Relaxed crystal structures

CaNi3Al2 (P6/mmm), relaxed in r2SCAN:
{"group": "P6/mmm", "cell": {"a": 5.243, "c": 3.751}, "sites": [["Ca", "1a", 0, 0, 0], ["Ni", "3g", 0.5, 0, 0.5], ["Al", "2c", "1/3", "2/3", 0]]}

NiAl2 (I4/mmm), relaxed in r2SCAN:
{"group": "I4/mmm", "cell": {"a": 3.998, "c": 11.176}, "sites": [["Ni", "4e", 0, 0, 0.1182], ["Al", "4c", 0, 0.5, 0], ["Al", "4d", 0, 0.5, 0.25]]}

CaNi2Al5 (Immm), relaxed in r2SCAN:
{"group": "Immm", "cell": {"a": 3.928, "b": 7.077, "c": 9.575}, "sites": [["Ca", "2a", 0, 0, 0], ["Ni", "4j", 0.5, 0, 0.2625], ["Al", "2d", 0.5, 0, 0.5], ["Al", "8l", 0, 0.1894, 0.3391]]}

Ni2Al (P-3m1), relaxed in r2SCAN:
{"group": "P-3m1", "cell": {"a": 3.979, "c": 4.909}, "sites": [["Ni", "1a", 0, 0, 0], ["Ni", "1b", 0, 0, 0.5], ["Ni", "2d", "1/3", "2/3", 0.1857], ["Al", "2d", "1/3", "2/3", 0.6902]]}

Ni5Al3 (Cmmm), relaxed in r2SCAN:
{"group": "Cmmm", "cell": {"a": 6.584, "b": 7.398, "c": 3.725}, "sites": [["Ni", "2a", 0, 0, 0], ["Ni", "4e", 0.25, 0.25, 0], ["Ni", "4h", 0.2762, 0, 0.5], ["Al", "2b", 0.5, 0, 0], ["Al", "4j", 0, 0.2209, 0.5]]}

Ni4Al (I4/m), relaxed in r2SCAN:
{"group": "I4/m", "cell": {"a": 5.55, "c": 3.546}, "sites": [["Ni", "8h", 0.197, 0.3998, 0], ["Al", "2a", 0, 0, 0]]}
